Relaxed structures from a DFT study of a Ge dangling bond (backed by three Ge) near the interface of GeO2 on Ge(001)

They can include metastable forms and reference structures, such as a clean host or a free molecule. Learned potentials proposed many of the starting structures, and made any amorphous part.

A periodic cell (Ge248H11O126, net moment 1 μB), relaxed in HSE06:
385
Lattice="11.3532 11.3532 0 -11.3532 11.3532 0 0.4811 -0.3806 28.5721" pbc="T T T"
H -7.024 9.302 0.065
O -6.32 16.15 0.13
O 4.998 16.193 0.131
O -5.552 11.9 0.573
O 5.82 11.861 0.595
O -2.787 8.236 0.815
O -8.196 14.179 0.849
O 3.149 14.181 0.844
O -2.751 19.586 0.803
H -0.199 5.442 1.023
H -0.19 16.795 1.034
Ge 2.031 7.456 1.238
Ge -1.603 9.476 1.32
Ge -4.157 12.714 1.319
Ge 7.205 12.707 1.325
Ge 2.023 18.779 1.295
Ge -1.579 20.83 1.327
Ge 3.883 9.276 1.382
Ge -1.172 4.372 1.525
Ge -7.496 9.169 1.497
Ge -9.387 13.004 1.451
Ge 1.97 13.002 1.47
Ge -7.079 15.38 1.524
Ge 4.267 15.382 1.52
Ge -1.166 15.728 1.535
Ge -3.897 18.479 1.646
Ge -3.908 7.111 1.664
Ge 0.199 8.396 2.644
Ge 2.935 5.664 2.721
Ge -8.305 11.176 2.718
Ge -2.755 11.198 2.658
Ge 8.622 11.204 2.661
Ge 0.196 19.743 2.673
Ge 0.175 2.761 2.753
Ge 5.74 8.42 2.803
Ge 3.063 11.195 2.751
Ge -5.451 14.132 2.841
Ge 0.168 14.107 2.758
Ge 5.903 14.137 2.833
Ge 2.933 16.99 2.761
Ge -5.622 8.36 2.865
Ge -2.614 5.594 3.028
Ge -2.622 16.951 3.023
Ge 1.514 9.879 4.147
Ge -1.289 12.62 4.09
Ge 10.081 12.626 4.093
Ge 1.549 4.218 4.176
Ge 4.394 6.955 4.226
Ge -9.835 9.879 4.156
Ge -4.171 9.868 4.173
Ge 7.193 9.88 4.166
Ge -6.868 12.604 4.168
Ge 4.492 12.624 4.185
Ge 1.539 15.551 4.198
Ge -4.098 4.165 4.313
Ge -1.135 7.047 4.261
Ge -4.101 15.521 4.312
Ge 4.393 18.264 4.28
Ge -1.145 18.393 4.271
Ge -8.338 14.092 5.524
Ge 3.014 14.092 5.547
Ge -2.642 2.692 5.604
Ge -8.395 8.424 5.588
Ge 2.96 8.433 5.574
Ge -2.679 8.46 5.566
Ge -11.241 11.261 5.597
Ge 0.102 11.259 5.593
Ge -2.647 14.047 5.604
Ge -2.68 19.817 5.567
Ge 0.203 5.589 5.685
Ge -5.503 11.254 5.671
Ge 5.859 11.259 5.67
Ge -5.55 16.927 5.678
Ge 0.195 16.938 5.694
Ge 5.812 16.9 5.711
Ge -1.248 4.142 7.029
Ge -4.082 7.026 7.007
Ge -6.955 9.821 7.023
Ge 4.399 9.825 7.016
Ge -1.297 9.852 7.043
Ge 10.061 9.854 7.042
Ge -9.783 12.697 6.962
Ge 1.563 12.688 6.965
Ge -6.961 15.477 7.045
Ge -1.254 15.491 7.036
Ge -4.089 18.384 7
Ge 1.61 7.012 7.069
Ge -4.069 12.668 7.059
Ge 7.291 12.668 7.063
Ge 4.393 15.466 7.071
Ge 1.603 18.361 7.078
Ge 0.181 2.735 8.444
Ge -2.683 5.586 8.412
Ge -5.51 8.417 8.446
Ge 0.139 8.417 8.444
Ge 5.841 8.42 8.442
Ge -8.379 11.27 8.396
Ge 2.973 11.267 8.396
Ge 0.179 14.084 8.447
Ge -2.691 16.941 8.409
Ge 0.137 19.771 8.448
Ge 3.007 5.569 8.482
Ge -2.68 11.257 8.502
Ge 8.679 11.257 8.504
Ge -5.513 14.082 8.452
Ge 5.845 14.072 8.465
Ge 3.006 16.922 8.492
Ge -4.095 4.184 9.837
Ge -9.771 9.844 9.826
Ge 1.582 9.841 9.826
Ge -6.963 12.665 9.838
Ge 4.389 12.658 9.843
Ge -4.099 15.539 9.835
Ge -1.227 1.325 9.887
Ge 1.577 4.145 9.893
Ge -6.905 6.992 9.882
Ge -1.28 6.986 9.859
Ge 4.446 6.992 9.878
Ge -4.118 9.833 9.898
Ge 7.236 9.833 9.896
Ge -1.231 12.675 9.887
Ge 1.575 15.495 9.896
Ge -1.285 18.339 9.858
Ge -2.657 2.795 11.247
Ge -2.66 14.148 11.245
Ge 0.195 -0.124 11.281
Ge 3.014 2.721 11.308
Ge -5.508 5.554 11.3
Ge 0.138 5.573 11.282
Ge 5.842 5.555 11.298
Ge -8.341 8.446 11.256
Ge -2.691 8.398 11.303
Ge 3.011 8.443 11.255
Ge 8.66 8.398 11.303
Ge 0.193 11.227 11.28
Ge 5.772 11.246 11.282
Ge -5.582 11.25 11.28
Ge 3.016 14.073 11.309
Ge 0.136 16.926 11.281
Ge 1.589 7.011 12.633
Ge 7.201 12.749 12.571
Ge -4.154 12.751 12.572
Ge 1.59 18.363 12.63
Ge 1.624 1.258 12.72
Ge -1.255 4.167 12.741
Ge 4.422 4.153 12.737
Ge -4.121 6.976 12.725
Ge 7.23 6.976 12.723
Ge -1.221 9.806 12.687
Ge 10.133 9.807 12.685
Ge 1.624 12.609 12.717
Ge -1.257 15.519 12.738
Ge 4.424 15.505 12.737
Ge -6.979 9.846 12.761
Ge 4.374 9.842 12.761
Ge -2.727 11.323 13.885
Ge 8.626 11.322 13.885
Ge 0.213 2.691 14.083
Ge 2.962 5.608 14.088
Ge -5.58 8.376 14.141
Ge 0.233 8.381 14.127
Ge 5.773 8.374 14.141
Ge 0.215 14.044 14.079
Ge -5.503 14.071 14.144
Ge 5.852 14.071 14.144
Ge 2.964 16.961 14.086
Ge 0.235 19.735 14.123
Ge -2.685 5.602 14.16
Ge -2.686 16.956 14.155
Ge -8.366 11.241 14.279
Ge 2.988 11.241 14.276
Ge -4.052 9.872 15.305
Ge 7.302 9.868 15.304
Ge -1.293 12.614 15.369
Ge 10.056 12.613 15.371
Ge 1.613 4.129 15.491
Ge 1.616 15.48 15.488
Ge -1.184 18.323 15.545
Ge -4.099 4.164 15.564
Ge -1.186 6.971 15.553
Ge 4.267 7.033 15.615
Ge -6.839 12.623 15.649
Ge 4.516 12.622 15.647
Ge -4.101 15.52 15.559
Ge 4.268 18.386 15.614
Ge 1.548 9.78 15.719
Ge 1.548 21.13 15.72
Ge -2.196 8.955 16.559
Ge 9.159 8.95 16.555
Ge -0.469 10.78 16.721
Ge 10.884 10.777 16.716
Ge -2.415 2.884 16.796
Ge -2.411 14.244 16.784
Ge 3.325 3.044 16.913
Ge -0.018 5.271 16.888
Ge 5.634 5.461 16.873
Ge -5.331 11.136 16.9
Ge 6.024 11.135 16.897
Ge 3.328 14.396 16.91
Ge -0.014 16.627 16.882
Ge 5.635 16.814 16.875
O -1.262 4.097 17.313
Ge 2.945 8.406 17.276
O -1.263 15.458 17.309
Ge 2.944 19.752 17.279
O 4.485 4.258 17.502
O 4.484 15.612 17.503
H -4.438 11.984 17.803
H 6.918 11.983 17.8
H 0.581 5.645 18.225
O -4.957 6.403 18.175
O 6.395 6.407 18.17
O -2.936 8.807 18.17
O 8.425 8.793 18.168
H 0.586 17.004 18.216
O 10.826 11.495 18.349
O -2.893 13.512 18.326
O 8.454 13.508 18.339
O 2.538 2.463 18.385
Ge -6.65 9.718 18.385
Ge 4.707 9.722 18.385
O -0.519 11.495 18.355
O 2.549 13.808 18.383
O 2.088 7.437 18.563
O 2.097 18.781 18.573
O -0.671 7.494 19.339
O -7.382 11.064 19.265
O 3.983 11.074 19.264
O -0.663 18.834 19.348
O -5.834 8.717 19.604
O 5.523 8.719 19.603
O -4.599 15.247 19.57
O 6.748 15.242 19.582
Ge -4.986 7.201 19.73
Ge 6.368 7.201 19.727
Ge -2.152 8.39 19.664
O 1.108 9.718 19.701
Ge -2.146 19.731 19.663
O 1.107 21.067 19.676
Ge 0.962 7.986 19.796
Ge -3.099 14.36 19.826
Ge 8.245 14.354 19.841
Ge 0.968 19.336 19.801
Ge -0.266 10.778 19.913
Ge 11.088 10.77 19.902
Ge 2.62 2.947 20.055
Ge 2.622 14.299 20.051
O -1.712 3.97 20.189
O -1.706 15.325 20.191
O 3.862 4.143 20.282
O 3.862 15.493 20.292
O 7.964 7.449 20.433
O -3.391 7.455 20.435
O 1.13 15.091 20.438
O 1.128 3.731 20.46
O -1.635 9.841 20.497
O 9.722 9.832 20.491
Ge -5.838 15.751 20.711
Ge 5.513 15.753 20.724
O -5.71 6.125 20.916
O 5.642 6.123 20.909
Ge -7.368 11.569 20.918
Ge 3.984 11.574 20.919
O 0.176 0.681 20.976
O 0.169 12.048 20.984
O -8.463 12.908 21.06
O 2.88 12.905 21.06
O -3.314 13.255 21.155
O 8.028 13.261 21.18
Ge -0.383 3.863 21.307
O -5.748 12.051 21.346
Ge -0.37 15.229 21.301
O 5.597 12.062 21.361
O 1.242 7.548 21.459
O 1.245 18.929 21.474
O -7.83 10.223 21.909
O 3.528 10.214 21.894
O -0.442 5.384 22.105
Ge -4.774 13.265 22.113
Ge 6.568 13.272 22.141
O -0.429 16.761 22.079
O -5.461 14.872 22.172
O 5.886 14.882 22.192
O -0.649 2.703 22.57
O -5.669 8.393 22.587
O 5.694 8.384 22.586
O -0.602 14.087 22.589
Ge -0.083 1.062 22.654
Ge -0.082 12.431 22.665
Ge 0.433 6.706 22.771
Ge 0.438 18.07 22.778
Ge -6.919 9.485 23.189
Ge 4.437 9.475 23.175
O -1.277 11.347 23.261
O 10.111 11.303 23.268
O 3.406 2.874 23.636
O -0.899 7.525 23.604
O -0.898 18.876 23.618
O 1.324 0.983 23.681
O -3.646 6.411 23.703
O 1.305 12.306 23.716
O -4.373 12.882 23.746
O 3.452 14.128 23.683
O -3.638 17.749 23.709
Ge -5.234 7.159 23.772
Ge 6.129 7.153 23.774
O 6.955 12.881 23.778
O 1.722 6.245 23.857
O 1.723 17.603 23.866
H 3.933 3.565 24.048
O 4.684 6.131 23.973
O 4.679 17.485 23.97
O -8.106 8.61 24.118
O 3.246 8.604 24.101
O -6.301 10.806 24.147
O 5.044 10.791 24.143
H 3.946 14.857 24.066
Ge 3.192 6.92 24.54
Ge 2.109 2.241 24.601
Ge -2.113 6.711 24.597
O -3.416 10.372 24.627
O 7.934 10.376 24.63
Ge 2.137 13.527 24.646
Ge -2.102 18.038 24.605
Ge 3.194 18.276 24.552
Ge 6.556 11.442 24.667
Ge -4.782 11.458 24.651
O 0.963 3.516 24.887
Ge -1.815 11.071 24.902
Ge 9.538 11.068 24.905
O 1.051 14.849 24.961
O -1.321 5.241 25.117
O -1.276 16.57 25.092
O -5.314 8.213 25.173
O 6.061 8.212 25.174
O -0.859 9.785 25.564
O 10.44 9.771 25.619
H 9.528 12.338 25.73
H -1.83 12.322 25.755
Ge -0.131 4.293 25.978
O -2.622 7.626 26.01
O -8.55 12.89 26.036
Ge -0.096 15.638 25.991
O -2.619 18.927 26.033
O 2.84 12.766 26.053
O 3.061 6.691 26.266
O -4.937 12.02 26.296
O 6.374 11.952 26.327
O 3.078 18.034 26.278
Ge -4.257 8.005 26.526
Ge 7.097 7.958 26.535
O 1.708 10.126 26.528
O -9.677 10.239 26.456
O -0.996 3.004 26.796
O -0.964 14.35 26.806
O 0.43 7.704 26.92
Ge 0.161 9.417 26.898
O 0.497 19.107 26.932
Ge 0.186 20.813 26.906
Ge 2.674 11.425 27.134
Ge -8.693 11.519 27.081
O 0.85 5.087 27.195
O 0.837 16.473 27.218
O 6.39 6.547 27.259
O -4.947 6.605 27.289
Ge 1.718 6.609 27.409
Ge 1.743 17.974 27.432
O -4.459 9.447 27.486
O -7.159 10.771 27.454
O 6.873 9.362 27.55
O 4.194 10.647 27.562
Ge -5.421 10.926 27.553
Ge 5.934 10.851 27.592
O -3.253 4.338 27.678
O -3.219 15.691 27.672
Ge -2.008 3.221 28.217
Ge -1.984 14.57 28.222
Ge -4.413 5.409 28.446
O -0.557 9.897 28.418
Ge -4.397 16.743 28.44
O -0.498 21.27 28.45
O -9.556 12.002 28.516
O 1.806 11.958 28.548
O 8.601 13.01 28.547
O -2.736 13.009 28.554

A periodic cell (Ge248H11O126, charge -1), relaxed in HSE06:
385
Lattice="11.3532 11.3532 0 -11.3532 11.3532 0 0.4811 -0.3806 28.5721" pbc="T T T"
H -7.02 9.305 0.078
O -6.318 16.163 0.144
O 5.006 16.191 0.151
O -5.544 11.893 0.578
O 5.785 11.922 0.558
O -2.775 8.243 0.823
O -2.76 19.581 0.825
O -8.186 14.179 0.858
O 3.153 14.182 0.868
H -0.19 5.443 1.034
H -0.182 16.785 1.045
Ge 4.031 9.325 1.078
Ge 2.116 7.524 1.249
Ge -1.569 9.465 1.341
Ge -4.152 12.715 1.328
Ge 7.188 12.708 1.32
Ge 2.022 18.777 1.307
Ge -1.592 20.83 1.335
Ge -1.164 4.375 1.532
Ge -7.494 9.168 1.509
Ge -9.382 13.011 1.46
Ge 2.022 12.952 1.502
Ge -7.085 15.398 1.539
Ge 4.275 15.375 1.539
Ge -1.154 15.715 1.55
Ge -3.894 7.116 1.671
Ge -3.924 18.505 1.703
Ge 0.232 8.372 2.649
Ge 2.917 5.678 2.726
Ge 3.148 11.093 2.699
Ge -8.303 11.177 2.726
Ge -2.739 11.197 2.659
Ge 8.593 11.192 2.668
Ge 0.189 19.742 2.679
Ge 0.175 2.76 2.764
Ge 5.668 8.461 2.798
Ge -5.451 14.138 2.842
Ge 0.191 14.081 2.752
Ge 2.934 16.985 2.771
Ge -5.614 8.36 2.873
Ge 5.901 14.123 2.853
Ge -2.605 5.594 3.038
Ge -2.62 16.948 3.023
Ge 1.539 9.885 4.128
Ge -1.276 12.617 4.097
Ge 10.07 12.617 4.087
Ge 1.559 4.214 4.184
Ge 4.407 6.944 4.227
Ge 7.175 9.849 4.172
Ge -9.835 9.876 4.16
Ge -4.16 9.869 4.176
Ge -6.862 12.606 4.173
Ge 4.475 12.592 4.174
Ge 1.539 15.538 4.202
Ge -4.094 4.161 4.316
Ge -1.123 7.05 4.266
Ge -4.094 15.517 4.319
Ge 4.397 18.262 4.284
Ge -1.145 18.384 4.279
Ge -8.337 14.087 5.534
Ge 3.024 14.078 5.543
Ge -2.639 2.688 5.609
Ge -8.392 8.422 5.591
Ge 2.965 8.425 5.564
Ge -2.673 8.455 5.571
Ge 0.117 11.242 5.585
Ge -2.641 14.04 5.606
Ge -2.679 19.814 5.571
Ge 0.107 22.611 5.598
Ge 0.207 5.585 5.691
Ge -5.497 11.252 5.672
Ge 5.863 11.256 5.67
Ge -5.553 16.917 5.682
Ge 0.202 16.931 5.696
Ge 5.816 16.896 5.715
Ge -1.243 4.138 7.032
Ge -4.08 7.024 7.01
Ge -6.951 9.819 7.025
Ge -1.288 9.85 7.043
Ge 4.402 9.818 7.011
Ge -9.784 12.69 6.965
Ge 1.565 12.681 6.962
Ge -1.25 15.486 7.038
Ge -4.088 18.375 7
Ge -1.29 21.198 7.045
Ge 1.618 7.012 7.069
Ge -4.064 12.664 7.062
Ge 7.291 12.662 7.065
Ge -6.954 15.467 7.052
Ge 4.394 15.457 7.07
Ge 1.607 18.355 7.081
Ge 0.184 2.73 8.448
Ge -2.68 5.582 8.414
Ge -5.508 8.413 8.448
Ge 0.143 8.411 8.444
Ge 5.842 8.415 8.44
Ge -8.379 11.264 8.399
Ge 2.978 11.26 8.393
Ge 0.184 14.077 8.446
Ge -2.688 16.937 8.409
Ge 3.01 5.564 8.483
Ge -2.675 11.25 8.502
Ge 8.682 11.253 8.505
Ge -5.51 14.072 8.457
Ge 5.849 14.068 8.467
Ge 3.012 16.916 8.492
Ge 0.141 19.766 8.451
Ge -4.092 4.181 9.84
Ge -9.768 9.837 9.83
Ge 1.584 9.837 9.825
Ge -6.962 12.658 9.842
Ge 4.391 12.653 9.841
Ge -4.096 15.533 9.836
Ge -1.225 1.32 9.889
Ge 1.581 4.142 9.895
Ge -6.904 6.988 9.885
Ge -1.277 6.982 9.86
Ge 4.45 6.988 9.877
Ge -4.114 9.829 9.899
Ge 7.238 9.828 9.894
Ge -1.227 12.671 9.887
Ge 1.578 15.49 9.895
Ge -1.283 18.333 9.858
Ge -2.654 2.791 11.249
Ge -2.656 14.144 11.245
Ge 0.197 -0.128 11.284
Ge 3.017 2.717 11.309
Ge -5.505 5.552 11.302
Ge 0.141 5.569 11.283
Ge 5.845 5.551 11.297
Ge -8.338 8.441 11.26
Ge -2.688 8.393 11.304
Ge 3.014 8.439 11.254
Ge 8.663 8.395 11.302
Ge -5.58 11.244 11.282
Ge 0.196 11.223 11.28
Ge 5.775 11.242 11.281
Ge 3.018 14.069 11.309
Ge 0.139 16.921 11.281
Ge 1.591 7.008 12.633
Ge -4.151 12.747 12.571
Ge 7.202 12.746 12.572
Ge 1.59 18.359 12.633
Ge 1.628 1.254 12.721
Ge 4.425 4.15 12.736
Ge -1.253 4.163 12.742
Ge -4.118 6.973 12.727
Ge 7.233 6.973 12.723
Ge -1.218 9.803 12.687
Ge 10.134 9.803 12.686
Ge 1.626 12.606 12.718
Ge -1.254 15.516 12.738
Ge 4.425 15.502 12.737
Ge -6.976 9.841 12.764
Ge 4.376 9.839 12.76
Ge -2.726 11.319 13.886
Ge 8.627 11.319 13.886
Ge 0.217 2.687 14.082
Ge 2.965 5.605 14.086
Ge -5.577 8.373 14.143
Ge 0.236 8.379 14.127
Ge 5.775 8.372 14.14
Ge 0.217 14.041 14.08
Ge -5.5 14.069 14.143
Ge 5.854 14.069 14.143
Ge 2.965 16.958 14.087
Ge 0.235 19.732 14.125
Ge -2.681 5.6 14.161
Ge -2.682 16.954 14.155
Ge -8.362 11.238 14.28
Ge 2.99 11.237 14.276
Ge -4.05 9.869 15.308
Ge 7.301 9.868 15.305
Ge -1.293 12.611 15.369
Ge 10.059 12.61 15.37
Ge 1.618 4.126 15.489
Ge 1.617 15.479 15.49
Ge -1.184 18.322 15.549
Ge -4.098 4.164 15.562
Ge -1.182 6.968 15.554
Ge 4.268 7.031 15.613
Ge -6.835 12.622 15.649
Ge 4.515 12.622 15.646
Ge -4.098 15.519 15.558
Ge 4.269 18.383 15.615
Ge 1.549 9.777 15.72
Ge 1.55 21.129 15.72
Ge -2.193 8.952 16.559
Ge 9.159 8.95 16.557
Ge -0.468 10.779 16.721
Ge 10.885 10.775 16.718
Ge -2.412 2.885 16.788
Ge -2.411 14.242 16.785
Ge 3.33 3.043 16.909
Ge -0.011 5.269 16.888
Ge 5.637 5.461 16.871
Ge -5.33 11.135 16.902
Ge 6.021 11.135 16.897
Ge 3.329 14.395 16.912
Ge -0.014 16.625 16.884
Ge 5.636 16.813 16.875
O -1.258 4.096 17.31
Ge 2.945 8.399 17.276
O -1.26 15.452 17.31
Ge 2.945 19.752 17.277
O 4.489 4.258 17.501
O 4.486 15.611 17.504
H -4.438 11.979 17.811
H 6.917 11.982 17.801
H 0.591 5.635 18.225
O -4.957 6.41 18.171
O 6.399 6.413 18.165
O -2.933 8.805 18.171
O 8.424 8.802 18.171
H 0.584 17 18.22
O -2.897 13.516 18.328
O 8.455 13.512 18.331
O 2.546 2.455 18.38
Ge -6.652 9.72 18.386
Ge 4.701 9.722 18.383
O -0.53 11.499 18.353
O 10.829 11.492 18.351
O 2.546 13.81 18.386
O 2.092 7.426 18.565
O 2.094 18.782 18.57
O -0.671 7.486 19.337
O -7.387 11.064 19.268
O 3.966 11.065 19.267
O -0.667 18.838 19.345
O -5.833 8.72 19.605
O 5.526 8.725 19.6
O 6.744 15.246 19.571
O -4.607 15.253 19.565
Ge -4.987 7.204 19.728
Ge 6.369 7.207 19.723
Ge -2.15 8.386 19.664
O 1.105 9.713 19.666
Ge -2.148 19.737 19.665
O 1.108 21.066 19.686
Ge 0.962 7.982 19.791
Ge -3.107 14.368 19.826
Ge 8.243 14.362 19.83
Ge 0.966 19.335 19.799
Ge -0.262 10.774 19.906
Ge 11.09 10.773 19.907
Ge 2.616 2.949 20.048
Ge 2.619 14.299 20.055
O -1.719 3.981 20.184
O -1.716 15.338 20.189
O 3.852 4.151 20.275
O 3.854 15.502 20.287
O 1.118 3.729 20.435
O -3.391 7.455 20.434
O 7.963 7.451 20.432
O 1.12 15.075 20.445
O -1.629 9.836 20.495
O 9.723 9.836 20.495
Ge -5.849 15.76 20.704
Ge 5.508 15.754 20.715
O -5.714 6.127 20.91
O 5.632 6.131 20.898
Ge -7.373 11.574 20.921
Ge 3.986 11.568 20.921
O 0.181 0.689 20.973
O 0.193 12.033 20.979
O -8.464 12.916 21.06
O 2.894 12.91 21.064
O -3.326 13.264 21.154
O 8.031 13.262 21.162
Ge -0.384 3.873 21.296
O -5.755 12.059 21.346
O 5.604 12.06 21.339
Ge -0.383 15.22 21.304
O 1.234 7.573 21.462
O 1.242 18.912 21.467
O -7.835 10.228 21.912
O 3.524 10.218 21.905
O -0.435 5.401 22.08
Ge -4.785 13.277 22.114
Ge 6.572 13.269 22.124
O -0.426 16.742 22.1
O -5.473 14.884 22.165
O 5.887 14.878 22.176
O -0.641 2.716 22.563
O -5.675 8.401 22.59
O 5.685 8.391 22.592
O -0.653 14.057 22.562
Ge -0.072 1.075 22.653
Ge -0.068 12.422 22.657
Ge 0.43 6.717 22.771
Ge 0.432 18.068 22.779
Ge -6.922 9.494 23.196
Ge 4.433 9.481 23.192
O -1.217 11.298 23.266
O 10.127 11.312 23.266
O 3.409 2.894 23.646
O -0.908 7.528 23.601
O -0.908 18.881 23.602
O 1.338 1 23.673
O -3.652 6.415 23.69
O 1.337 12.36 23.684
O 3.42 14.231 23.66
O -3.648 17.762 23.7
O 1.723 6.251 23.845
Ge -5.237 7.165 23.773
Ge 6.118 7.159 23.782
O -4.394 12.906 23.751
O 6.967 12.887 23.757
O 1.72 17.62 23.87
O 4.677 6.132 23.965
O 4.672 17.494 23.969
H 3.935 3.584 24.06
O -8.107 8.622 24.128
O 3.246 8.607 24.12
O -6.305 10.819 24.147
O 5.055 10.811 24.131
H 3.942 14.93 24.064
Ge 2.115 2.252 24.61
Ge -2.12 6.703 24.592
Ge 3.187 6.917 24.554
O -3.421 10.392 24.584
O 7.943 10.374 24.587
Ge 2.112 13.613 24.622
Ge -2.118 18.061 24.599
Ge 3.19 18.287 24.559
Ge -4.785 11.473 24.65
Ge 6.572 11.451 24.657
O 0.967 3.52 24.906
Ge -1.816 11.068 24.895
Ge 9.54 11.066 24.898
O 0.971 14.897 24.892
O -1.324 5.227 25.084
O -1.313 16.593 25.105
O -5.312 8.213 25.177
O 6.045 8.21 25.184
O -0.948 9.762 25.626
O 10.454 9.78 25.613
H -1.83 12.344 25.712
H 9.515 12.336 25.724
Ge -0.139 4.304 25.984
O -2.634 7.589 26.019
O -8.54 12.884 26.034
Ge -0.128 15.66 25.99
O -2.624 18.961 26.017
O 2.778 12.922 26.073
O 3.064 6.647 26.267
O -4.925 12.019 26.3
O 6.428 11.983 26.307
O 3.077 18.036 26.283
O 1.625 10.296 26.427
Ge -4.261 7.995 26.535
Ge 7.096 7.985 26.543
O -9.673 10.238 26.469
O -1.002 3.011 26.797
O -0.982 14.367 26.806
O 0.512 7.76 26.882
Ge 0.173 9.457 26.899
O 0.497 19.108 26.926
Ge 0.185 20.814 26.912
Ge -8.687 11.518 27.089
Ge 2.647 11.524 27.092
O 0.806 5.125 27.202
O 0.836 16.474 27.207
O -4.961 6.606 27.306
O 6.408 6.584 27.296
Ge 1.735 6.617 27.445
O 4.185 10.74 27.374
O -7.149 10.77 27.45
Ge 1.739 17.974 27.439
O -4.45 9.447 27.48
O 6.929 9.437 27.492
Ge -5.413 10.926 27.558
Ge 5.918 10.885 27.56
O -3.25 4.344 27.687
O -3.218 15.716 27.701
Ge -2.003 3.227 28.228
Ge -1.989 14.583 28.237
O -0.507 9.896 28.449
Ge -4.41 5.411 28.462
O -9.548 12.007 28.521
Ge -4.394 16.768 28.481
O -0.503 21.264 28.454
O 1.83 11.968 28.561
O -2.744 13.021 28.558
O 8.614 13.014 28.563
